Relaxed crystal structures

HfMoAs (Pnma), relaxed in r2SCAN:
{"group": "Pnma", "cell": {"a": 6.953, "b": 3.526, "c": 8.293}, "sites": [["Hf", "4c", 0.0418, 0.25, 0.1685], ["Mo", "4c", 0.1407, 0.25, 0.5633], ["As", "4c", 0.2577, 0.25, 0.8594]]}

NbMoAs (Pnma), relaxed in PBE:
{"group": "Pnma", "cell": {"a": 7.171, "b": 3.345, "c": 8.14}, "sites": [["Nb", "4c", 0.0286, 0.25, 0.1448], ["Mo", "4c", 0.1397, 0.25, 0.5712], ["As", "4c", 0.2699, 0.25, 0.8564]]}

TaNbAs (Pnma), relaxed in PBE:
{"group": "Pnma", "cell": {"a": 6.928, "b": 3.503, "c": 8.479}, "sites": [["Nb", "4c", 0.0342, 0.25, 0.1612], ["Ta", "4c", 0.1441, 0.25, 0.5591], ["As", "4c", 0.2595, 0.25, 0.8507]]}
